Relaxed structures from a DFT study of the intrinsic stacking fault on (111) in a random fcc Cu0.833Ga0.167 alloy

They can include metastable forms and reference structures, such as a clean host or a free molecule. Learned potentials proposed many of the starting structures, and made any amorphous part.

The alloy (Cu60Ga12), relaxed in r2SCAN:
72
Lattice="7.704 -4.4479 0 0 8.8958 0 1.284 0.7413 12.5739" pbc="T T T"
Cu 5.14 -1.502 1.044
Ga 3.777 5.14 0.97
Cu 7.716 -1.455 1.052
Cu 1.334 0.731 1.061
Cu 3.876 0.716 1.057
Cu 6.405 0.738 1.056
Cu 2.582 2.925 1.072
Cu 5.135 2.942 1.063
Cu 7.706 2.947 1.052
Cu 1.238 5.185 1.07
Ga 6.505 5.186 1.063
Cu 2.568 7.418 1.058
Cu 3.84 -0.696 3.148
Cu 6.393 -0.712 3.105
Cu 2.57 1.49 3.142
Cu 5.087 1.514 3.126
Cu 7.625 1.5 3.137
Cu 1.274 3.685 3.139
Cu 6.412 3.727 3.143
Cu 7.742 -2.951 3.157
Cu 3.817 3.741 3.161
Ga 2.435 5.974 3.214
Cu 1.272 8.189 3.152
Ga 5.173 5.995 3.264
Ga 7.676 -0.094 5.187
Cu 2.554 0.011 5.239
Cu 5.098 0.017 5.242
Cu 1.302 2.188 5.241
Cu 3.803 2.228 5.229
Ga 6.349 2.301 5.232
Cu 6.423 -2.224 5.292
Cu 2.538 4.445 5.279
Cu 5.112 4.469 5.259
Cu 7.708 4.474 5.252
Cu 1.223 6.706 5.281
Cu 3.815 6.717 5.26
Cu 5.136 -1.462 7.341
Cu 7.728 -1.505 7.349
Cu 1.3 0.742 7.324
Cu 3.832 0.733 7.323
Cu 6.395 0.733 7.317
Cu 2.573 2.947 7.35
Cu 5.113 2.931 7.335
Ga 3.931 5.206 7.343
Cu 6.462 5.197 7.342
Cu 2.565 7.439 7.321
Cu 7.691 2.991 7.354
Ga 1.261 5.221 7.406
Cu 7.73 -2.977 9.415
Ga 6.419 -0.755 9.45
Cu 3.84 -0.744 9.432
Cu 2.59 1.478 9.399
Cu 5.129 1.461 9.421
Cu 3.87 3.692 9.428
Ga 6.427 3.681 9.441
Cu 2.592 5.934 9.45
Cu 1.312 8.117 9.396
Cu 7.705 1.471 9.457
Cu 1.304 3.698 9.451
Cu 5.148 5.935 9.459
Ga 1.35 0.639 11.442
Cu 5.135 -1.474 11.529
Cu 7.736 -1.49 11.532
Cu 3.891 0.741 11.541
Cu 5.184 2.95 11.545
Cu 7.72 2.915 11.545
Ga 2.636 3.022 11.53
Cu 1.288 5.198 11.543
Cu 3.859 5.196 11.503
Cu 6.457 5.182 11.53
Cu 2.594 7.375 11.539
Cu 6.437 0.726 11.556

The alloy (Cu60Ga12), relaxed in r2SCAN:
72
Lattice="7.7052 -4.4486 0 0 8.8972 0 -1.2842 0.7414 12.5776" pbc="T T T"
Cu 5.139 -2.966 1.084
Ga 3.801 -0.792 1.055
Cu 6.416 -0.73 1.051
Cu 0.009 1.48 1.074
Cu 2.565 1.486 1.064
Ga 5.17 1.539 1.072
Cu 1.255 3.68 1.097
Cu 3.83 3.714 1.089
Cu 6.479 3.699 1.098
Cu 0.019 5.916 1.066
Cu 2.539 5.907 1.111
Cu 1.286 8.149 1.057
Cu 5.151 4.444 3.14
Ga 6.413 -2.153 3.162
Cu 2.585 -0.005 3.178
Cu 5.12 0.036 3.176
Cu 1.305 2.207 3.176
Cu 3.842 2.244 3.168
Cu 6.419 2.209 3.186
Cu 2.551 4.428 3.156
Cu 0.002 4.452 3.153
Cu 1.282 6.64 3.166
Cu 3.844 6.671 3.166
Ga 0.062 8.828 3.182
Cu 6.471 -3.724 5.249
Cu 3.847 0.778 5.219
Cu 5.148 2.942 5.25
Ga 3.881 5.145 5.201
Cu 2.56 7.412 5.242
Cu 5.128 -1.471 5.267
Cu 1.309 0.74 5.283
Cu 6.386 0.748 5.269
Cu 2.56 2.949 5.262
Cu -0.006 2.953 5.273
Ga 1.189 5.193 5.277
Cu -0.01 7.418 5.296
Ga 3.814 -0.603 7.29
Cu 1.249 3.696 7.334
Cu 3.894 3.688 7.326
Ga 5.281 -3.013 7.377
Cu 6.425 -0.73 7.363
Cu 0.05 1.477 7.358
Cu 2.558 1.536 7.356
Cu 5.161 1.514 7.355
Cu 6.46 3.668 7.376
Cu -0.003 5.933 7.387
Cu 2.601 5.953 7.359
Cu 1.273 8.159 7.365
Ga 2.522 4.34 9.343
Cu 6.415 2.228 9.446
Cu -0.03 4.439 9.449
Cu 6.449 -2.218 9.481
Ga 3.853 -2.124 9.516
Cu 2.536 0.027 9.46
Cu 5.147 0.043 9.455
Cu 1.253 2.177 9.451
Cu 3.865 2.208 9.451
Cu 5.138 4.436 9.473
Cu 1.266 6.666 9.457
Cu -0.004 8.88 9.453
Cu 6.377 0.737 11.535
Cu 1.265 0.755 11.53
Cu 3.83 0.76 11.542
Cu 5.168 2.943 11.54
Cu 2.548 2.987 11.523
Cu -0.011 7.432 11.539
Cu 6.466 -3.714 11.553
Cu 5.152 -1.458 11.569
Cu -0.019 2.952 11.563
Ga 1.168 5.206 11.605
Cu 2.541 7.42 11.566
Ga 3.953 5.17 11.653

The alloy (Cu60Ga12), relaxed in r2SCAN:
72
Lattice="7.7052 -4.4486 0 0 8.8972 0 0 -1.4829 12.5744" pbc="T T T"
Cu 1.301 0.764 1.049
Cu 6.449 -3.689 1.098
Cu 2.549 -1.469 1.06
Ga 5.088 -1.53 1.071
Cu 7.704 -1.472 1.064
Cu 3.827 0.75 1.054
Ga 6.438 0.799 1.057
Cu 5.12 2.948 1.111
Cu 2.554 2.951 1.079
Cu 1.267 5.194 1.081
Cu 3.831 5.157 1.08
Cu 0.021 7.457 1.062
Cu 1.275 2.234 3.144
Cu 2.575 4.415 3.15
Ga 7.695 -4.378 3.167
Cu 3.869 -2.233 3.182
Cu 6.401 -2.192 3.189
Cu 2.577 0.002 3.168
Cu 5.125 0.017 3.153
Cu 7.702 -0.021 3.177
Cu 3.831 2.208 3.151
Cu 6.447 2.222 3.159
Cu 5.125 4.453 3.156
Ga 1.35 6.612 3.181
Cu 5.137 -1.441 5.228
Cu 6.437 0.71 5.247
Ga 5.166 2.92 5.196
Cu 3.846 5.188 5.244
Cu 0.056 7.392 5.247
Cu 6.407 -3.695 5.272
Cu 2.599 -1.479 5.278
Cu 7.673 -1.479 5.271
Cu 1.278 0.729 5.268
Cu 3.849 0.726 5.262
Ga 2.481 2.961 5.264
Cu 1.281 5.189 5.288
Ga 5.103 -2.829 7.295
Cu 2.533 1.469 7.331
Cu 5.185 1.458 7.32
Cu 1.338 -0.748 7.355
Cu 3.846 -0.69 7.357
Cu 6.45 -0.712 7.356
Cu 0.004 1.493 7.361
Cu 1.283 3.706 7.375
Cu 3.89 3.722 7.355
Ga 6.567 3.656 7.365
Cu 0.045 5.889 7.37
Cu 2.56 5.935 7.36
Ga 3.81 2.111 9.341
Cu 7.7 0.004 9.445
Cu 1.252 2.214 9.445
Cu 2.545 4.44 9.44
Cu 3.817 -2.202 9.464
Cu 6.427 -2.186 9.46
Cu 0.028 0.006 9.472
Cu 2.54 -0.05 9.452
Cu 5.149 -0.021 9.452
Cu 6.425 2.21 9.463
Ga 5.128 4.542 9.514
Cu 1.281 6.656 9.455
Cu 2.556 -1.47 11.54
Cu 5.11 -1.477 11.542
Cu 7.666 -1.482 11.523
Cu 3.835 0.737 11.535
Cu 6.44 0.716 11.532
Cu 1.274 5.217 11.531
Cu 0.049 7.414 11.547
Cu 6.443 -3.704 11.554
Cu 1.269 0.728 11.551
Ga 2.463 2.979 11.588
Cu 3.809 5.204 11.559
Ga 5.236 2.908 11.657

The alloy (Cu60Ga12), relaxed in r2SCAN:
72
Lattice="7.7052 -4.4486 0 0 8.8972 0 1.2842 0.7414 12.5789" pbc="T T T"
Cu 7.701 -1.451 1.031
Cu 1.3 0.752 1.043
Cu 7.728 2.991 1.041
Cu 2.554 7.427 1.041
Ga 5.073 -1.519 1.065
Cu 3.84 0.762 1.052
Ga 6.447 0.815 1.066
Cu 2.558 2.955 1.079
Cu 5.129 2.956 1.105
Cu 1.28 5.203 1.086
Cu 3.836 5.157 1.076
Cu 6.449 5.199 1.096
Ga 7.752 -2.868 3.113
Cu 2.601 1.485 3.15
Cu 3.859 3.692 3.149
Cu 2.583 5.903 3.145
Ga 1.336 8.08 3.149
Cu 3.867 -0.734 3.179
Cu 6.405 -0.701 3.163
Cu 5.123 1.493 3.178
Cu 7.708 1.477 3.17
Cu 1.301 3.734 3.163
Cu 6.432 3.696 3.152
Cu 5.141 5.917 3.169
Cu 5.115 -1.482 5.244
Cu 1.332 0.73 5.233
Cu 6.41 0.769 5.223
Cu 2.564 2.939 5.245
Cu 7.706 -1.481 5.256
Cu 3.866 0.743 5.263
Cu 5.128 2.945 5.256
Cu 7.714 2.935 5.259
Ga 6.415 5.13 5.262
Cu 1.242 5.183 5.266
Ga 3.744 5.187 5.262
Cu 2.564 7.423 5.281
Ga 6.39 -0.616 7.281
Cu 3.818 3.689 7.324
Cu 6.462 3.67 7.335
Ga 7.855 -3.018 7.365
Cu 3.838 -0.735 7.356
Cu 2.622 1.474 7.354
Cu 5.124 1.524 7.359
Cu 7.729 1.501 7.361
Cu 1.292 3.711 7.355
Cu 2.559 5.934 7.371
Cu 5.155 5.951 7.367
Cu 1.324 8.116 7.368
Ga 5.09 4.338 9.343
Cu 2.537 4.435 9.437
Cu 1.275 6.678 9.44
Cu 3.823 6.663 9.441
Ga 6.407 -2.134 9.509
Cu 2.566 -0.016 9.453
Cu 5.102 0.021 9.455
Cu 7.711 0.034 9.457
Cu 1.314 2.229 9.47
Cu 3.821 2.177 9.453
Cu 6.43 2.202 9.452
Cu 7.708 4.437 9.465
Cu 7.725 -1.481 11.549
Cu 1.336 0.738 11.549
Cu 3.847 0.757 11.538
Cu 6.397 0.751 11.54
Cu 7.723 2.939 11.53
Cu 5.116 2.968 11.537
Cu 1.246 5.196 11.515
Cu 2.562 7.441 11.524
Cu 5.095 -1.469 11.553
Cu 2.55 2.953 11.561
Ga 3.743 5.204 11.595
Ga 6.525 5.135 11.653

The alloy (Cu60Ga12), relaxed in r2SCAN:
72
Lattice="7.7052 -4.4486 0 0 8.8972 0 -1.2842 0.7414 12.5811" pbc="T T T"
Cu 3.841 0.757 1.048
Cu 0.002 2.985 1.039
Cu 0.023 7.435 1.026
Cu 6.449 -3.691 1.084
Cu 2.552 -1.473 1.052
Ga 5.078 -1.522 1.057
Cu 1.292 0.751 1.051
Ga 6.449 0.814 1.058
Cu 2.558 2.946 1.073
Cu 5.128 2.952 1.102
Cu 1.281 5.202 1.09
Cu 3.831 5.157 1.08
Cu 6.403 -0.708 3.15
Cu 2.592 1.472 3.144
Cu 1.292 3.713 3.144
Cu 3.845 3.69 3.138
Cu 6.448 3.694 3.111
Cu 3.864 -0.745 3.182
Cu 5.127 1.49 3.171
Ga 0.003 1.555 3.163
Cu -0.004 5.923 3.173
Cu 2.584 5.9 3.161
Cu 5.13 5.932 3.16
Ga 1.33 8.082 3.155
Cu 6.433 -2.213 5.25
Cu 0.042 -0.016 5.25
Cu 2.564 0.008 5.239
Cu 5.148 0.011 5.222
Cu 3.843 2.199 5.24
Cu -0.039 4.447 5.246
Ga 5.219 4.365 5.174
Cu 1.284 2.21 5.265
Cu 6.444 2.191 5.255
Ga 2.482 4.444 5.262
Cu 1.288 6.668 5.283
Cu 3.877 6.656 5.271
Cu 6.43 -0.719 7.344
Ga 3.822 -0.611 7.286
Cu 1.243 3.704 7.33
Cu 3.887 3.69 7.3
Ga 5.23 -2.991 7.366
Cu 1.266 -0.727 7.353
Cu 0.029 1.487 7.355
Cu 2.54 1.523 7.361
Cu 5.167 1.505 7.353
Cu 6.456 3.675 7.361
Cu 0.006 5.934 7.357
Cu 2.59 5.964 7.38
Ga 2.524 4.335 9.341
Cu 3.862 2.206 9.44
Cu 6.416 2.232 9.438
Cu -0.03 4.442 9.44
Cu 1.253 6.669 9.44
Cu 6.446 -2.216 9.457
Ga 3.836 -2.126 9.522
Cu 2.527 0.024 9.46
Cu 5.145 0.038 9.45
Cu 1.252 2.179 9.46
Cu 5.137 4.439 9.454
Cu -0.01 8.89 9.453
Cu 6.47 -3.707 11.546
Cu 5.159 -1.479 11.547
Cu 3.828 0.749 11.532
Cu 6.383 0.748 11.514
Cu 1.275 0.755 11.543
Cu 5.152 2.938 11.518
Cu 2.551 2.966 11.534
Cu -0.006 7.44 11.523
Cu -0.02 2.95 11.555
Ga 1.173 5.2 11.593
Cu 2.523 7.424 11.561
Ga 3.958 5.13 11.653

The alloy (Cu60Ga12), relaxed in r2SCAN:
72
Lattice="7.7052 -4.4486 0 0 8.8972 0 0 -1.4829 12.5776" pbc="T T T"
Cu 2.555 -1.47 1.035
Ga 5.079 -1.529 1.041
Cu 7.697 -1.467 1.038
Cu 0.026 7.435 1.036
Cu 6.454 -3.696 1.087
Cu 1.294 0.755 1.053
Cu 3.844 0.764 1.056
Ga 6.447 0.813 1.058
Cu 2.555 2.948 1.07
Cu 5.134 2.956 1.112
Cu 1.275 5.2 1.075
Cu 3.829 5.155 1.074
Cu 5.127 -2.965 3.143
Ga 1.332 -0.814 3.149
Cu 1.282 3.718 3.138
Cu 3.837 3.692 3.136
Cu 6.439 3.704 3.135
Cu 2.568 5.903 3.134
Cu 3.86 -0.744 3.169
Cu 6.395 -0.704 3.16
Cu 2.587 1.478 3.152
Cu 5.118 1.494 3.183
Cu 7.686 1.478 3.172
Ga -0.001 1.562 3.165
Cu 3.845 -2.227 5.229
Cu 0.048 -0.018 5.233
Cu 5.13 0.012 5.229
Ga 5.161 4.402 5.189
Cu 6.405 -2.204 5.253
Cu 2.584 -0.002 5.25
Cu 7.658 0.013 5.253
Cu 1.278 2.217 5.264
Cu 3.837 2.214 5.253
Cu 6.419 2.204 5.255
Ga 2.464 4.449 5.252
Cu 1.27 6.673 5.266
Ga 6.584 -3.705 7.34
Cu 2.56 -1.494 7.345
Cu 1.349 0.732 7.336
Cu 3.851 0.761 7.289
Cu 6.427 0.781 7.344
Cu 2.542 2.975 7.336
Cu 5.16 2.992 7.35
Cu 3.855 5.203 7.324
Ga 5.1 -1.402 7.355
Cu 0.002 3.004 7.352
Cu 1.269 5.199 7.365
Cu 0.04 7.389 7.355
Ga 3.824 2.112 9.344
Cu 2.558 -0.054 9.449
Cu 1.268 2.219 9.437
Cu 2.554 4.44 9.419
Cu 0.003 4.459 9.438
Cu 3.82 -2.229 9.462
Cu 6.439 -2.201 9.46
Cu 0.044 -0.015 9.455
Cu 5.15 -0.024 9.456
Cu 6.434 2.221 9.462
Ga 5.132 4.508 9.454
Cu 1.284 6.657 9.453
Cu 6.438 -3.715 11.526
Cu 2.568 -1.469 11.544
Cu 5.115 -1.481 11.538
Cu 7.669 -1.482 11.519
Cu 3.843 0.739 11.537
Cu 6.442 0.716 11.524
Cu 1.282 5.214 11.522
Cu 3.819 5.189 11.535
Cu 0.058 7.413 11.55
Cu 1.268 0.727 11.552
Ga 5.245 2.914 11.647
Ga 2.461 2.976 11.579

The alloy (Cu60Ga12), relaxed in r2SCAN:
72
Lattice="7.7052 -4.4486 0 0 8.8972 0 1.2842 0.7414 12.5843" pbc="T T T"
Ga 5.081 -1.522 1.041
Cu 7.703 -1.468 1.036
Cu 1.3 0.748 1.047
Ga 6.447 0.814 1.049
Cu 7.725 2.988 1.031
Cu 2.557 7.414 1.03
Cu 3.844 0.756 1.053
Cu 2.556 2.931 1.085
Cu 5.134 2.969 1.082
Cu 1.266 5.206 1.106
Cu 3.84 5.158 1.066
Cu 6.445 5.193 1.069
Cu 1.289 3.713 3.147
Cu 3.841 3.692 3.128
Cu 6.438 3.704 3.127
Cu 2.575 5.899 3.142
Cu 5.131 5.933 3.14
Ga 1.338 8.08 3.14
Ga 7.708 -2.891 3.15
Cu 3.863 -0.744 3.165
Cu 6.404 -0.701 3.155
Cu 2.59 1.469 3.159
Cu 5.121 1.504 3.157
Cu 7.69 1.477 3.175
Cu 6.418 -2.214 5.242
Cu 5.134 0.041 5.2
Cu 3.841 2.213 5.247
Cu 6.43 2.203 5.242
Ga 5.17 4.405 5.185
Cu 7.769 4.429 5.221
Cu 3.85 6.666 5.223
Cu 2.595 -0.004 5.264
Cu 7.671 0.008 5.256
Cu 1.285 2.213 5.268
Ga 2.48 4.449 5.263
Cu 1.28 6.672 5.272
Cu 7.705 -1.476 7.346
Ga 5.11 -1.344 7.255
Cu 1.342 0.727 7.344
Cu 3.844 0.795 7.336
Cu 6.445 0.774 7.341
Cu 5.165 2.947 7.321
Cu 2.541 2.955 7.34
Ga 6.579 5.13 7.335
Cu 3.875 5.191 7.344
Cu 2.565 7.409 7.342
Cu 7.751 2.921 7.351
Cu 1.28 5.187 7.37
Cu 3.829 -0.696 9.427
Cu 6.422 -0.696 9.443
Cu 2.532 1.445 9.44
Cu 5.151 1.484 9.444
Cu 7.701 1.479 9.434
Ga 3.796 3.602 9.398
Cu 1.242 3.696 9.432
Cu 6.417 3.692 9.434
Cu 2.549 5.918 9.447
Ga 5.117 6.016 9.446
Cu 1.289 8.135 9.437
Cu 7.722 -2.967 9.461
Cu 5.115 -1.476 11.522
Cu 7.713 -1.477 11.535
Cu 1.335 0.742 11.548
Cu 3.857 0.746 11.537
Cu 6.401 0.746 11.532
Cu 2.546 2.945 11.544
Cu 7.709 2.949 11.509
Cu 5.119 2.971 11.548
Cu 1.232 5.195 11.518
Cu 2.553 7.434 11.529
Ga 6.535 5.147 11.587
Ga 3.723 5.191 11.666
